Relaxed structures: P63/mmc Mg(10-10) on Fm-3m ScS(100)

5 cells of Mg(10-10) on 6 of ScS(100), with [0001] along [001]; the film is strained by −0.6% and −0.6% in the plane and +0.5% along its normal. The learned potential PET-MAD placed the film on the substrate, for up to three pairs of terminations. DFT then relaxed up to 6 Å on each side of the interface, with the rest of the substrate held and the rest of the film rigid, and the same atoms of each slab alone.

The interface (Mg50S30Sc30), relaxed in r2SCAN+rVV10:
110
Lattice="3.6805 3.6805 0 -11.0414 11.0414 0 0 0 38.4" pbc="T T F"
S -1.841 5.516 6.749
S 1.84 5.516 6.749
S -5.521 9.196 6.749
S -1.841 9.196 6.749
S -9.201 12.876 6.749
S -5.521 12.876 6.749
Sc 0 3.675 7.055
Sc -3.681 7.355 7.055
Sc 0 7.355 7.055
Sc -7.361 11.036 7.055
Sc -3.681 11.036 7.055
Sc -7.361 14.716 7.055
Sc -1.839 5.517 9.434
Sc 1.841 5.517 9.434
Sc -5.52 9.197 9.434
Sc -1.839 9.197 9.434
Sc -9.2 12.878 9.434
Sc -5.52 12.878 9.434
S -0.001 3.676 9.517
S -3.682 7.356 9.517
S -0.001 7.356 9.517
S -7.362 11.037 9.517
S -3.682 11.037 9.517
S -7.362 14.717 9.517
Sc 0 0 12.06
S -1.84 1.84 12.06
S 1.84 1.84 12.06
Sc -3.68 3.681 12.06
Sc 0 3.68 12.06
S -5.521 5.521 12.06
S -1.84 5.521 12.06
Sc -7.361 7.361 12.06
Sc -3.68 7.361 12.06
S -9.201 9.201 12.06
S -5.521 9.201 12.06
Sc -7.361 11.041 12.06
S -3.68 3.681 14.634
S -7.365 7.365 14.626
S -11.037 11.037 14.626
Sc -1.826 1.827 14.689
Sc 1.834 1.847 14.682
S 0 3.681 14.681
Sc -5.534 5.535 14.689
Sc -1.84 5.521 14.7
S -3.68 7.361 14.681
Sc -9.201 9.202 14.711
Sc -5.514 9.195 14.682
S -7.361 11.042 14.726
Sc -0.001 0.001 17.143
Sc -3.68 3.681 17.143
Sc -3.681 11.041 17.143
S -1.841 1.842 17.272
Sc -0.004 3.686 17.295
S -5.519 5.52 17.272
S -1.84 5.521 17.297
Sc -3.675 7.357 17.296
S -9.201 9.202 17.297
S -5.537 9.217 17.256
S -9.185 12.866 17.256
Sc -7.36 11.043 17.894
Mg -1.495 1.502 19.834
Mg -5.864 5.871 19.834
Mg -8.158 8.166 20.036
Mg -10.243 10.25 20.039
Mg 1.512 2.177 20.276
Mg -3.68 3.687 20.262
Mg -5.191 8.879 20.27
Mg -0.678 4.367 20.721
Mg -3.001 6.689 20.723
Mg -7.359 11.048 20.939
Mg -0.368 0.385 22.611
Mg -6.981 6.998 22.61
Mg -2.523 2.537 22.715
Mg -4.829 4.844 22.715
Mg -9.196 9.21 22.754
Mg 0.397 3.3 23.522
Mg -1.835 5.531 23.465
Mg -4.066 7.763 23.523
Mg -6.233 9.93 23.554
Mg -8.477 12.174 23.554
Mg -1.467 1.483 25.426
Mg -3.675 3.691 25.426
Mg -5.883 5.899 25.426
Mg -8.092 8.107 25.426
Mg -10.3 10.316 25.426
Mg 1.478 2.219 26.338
Mg -0.731 4.427 26.338
Mg -2.939 6.635 26.338
Mg -5.147 8.844 26.338
Mg -7.356 11.052 26.338
Mg -0.362 0.381 28.189
Mg -2.571 2.589 28.189
Mg -4.779 4.797 28.189
Mg -6.987 7.005 28.189
Mg -9.195 9.214 28.189
Mg 0.373 3.322 29.055
Mg -1.836 5.53 29.055
Mg -4.044 7.739 29.055
Mg -6.252 9.947 29.055
Mg -8.46 12.155 29.055
Mg -1.468 1.484 30.975
Mg -3.677 3.692 30.975
Mg -5.885 5.901 30.975
Mg -8.093 8.109 30.975
Mg -10.301 10.317 30.975
Mg 1.477 2.22 31.755
Mg -0.732 4.428 31.755
Mg -2.94 6.636 31.755
Mg -5.148 8.844 31.755
Mg -7.356 11.053 31.755

The strained slab of P63/mmc Mg(10-10) alone (Mg50), relaxed in r2SCAN+rVV10:
50
Lattice="3.6805 3.6805 0 -11.0414 11.0414 0 0 0 25.6" pbc="T T F"
Mg -1.461 1.491 6.928
Mg -3.67 3.699 6.928
Mg -5.878 5.907 6.928
Mg -8.086 8.116 6.928
Mg -10.294 10.324 6.928
Mg 1.482 2.227 7.707
Mg -0.726 4.435 7.707
Mg -2.934 6.644 7.707
Mg -5.143 8.852 7.707
Mg -7.351 11.06 7.707
Mg -0.358 0.384 9.626
Mg -2.567 2.592 9.626
Mg -4.775 4.8 9.626
Mg -6.983 7.009 9.626
Mg -9.191 9.217 9.626
Mg 0.377 3.329 10.493
Mg -1.831 5.538 10.493
Mg -4.039 7.746 10.493
Mg -6.248 9.954 10.493
Mg -8.456 12.163 10.493
Mg -1.463 1.488 12.343
Mg -3.671 3.697 12.343
Mg -5.879 5.905 12.343
Mg -8.088 8.113 12.343
Mg -10.296 10.321 12.343
Mg 1.482 2.224 13.255
Mg -0.727 4.433 13.255
Mg -2.935 6.641 13.255
Mg -5.143 8.849 13.255
Mg -7.351 11.057 13.255
Mg -0.358 0.386 15.106
Mg -2.566 2.595 15.106
Mg -4.775 4.803 15.106
Mg -6.983 7.011 15.106
Mg -9.191 9.219 15.106
Mg 0.377 3.328 15.972
Mg -1.832 5.536 15.972
Mg -4.04 7.744 15.972
Mg -6.248 9.953 15.972
Mg -8.456 12.161 15.972
Mg -1.464 1.49 17.892
Mg -3.672 3.698 17.892
Mg -5.881 5.906 17.892
Mg -8.089 8.114 17.892
Mg -10.297 10.323 17.892
Mg 1.481 2.225 18.672
Mg -0.728 4.434 18.672
Mg -2.936 6.642 18.672
Mg -5.144 8.85 18.672
Mg -7.352 11.058 18.672
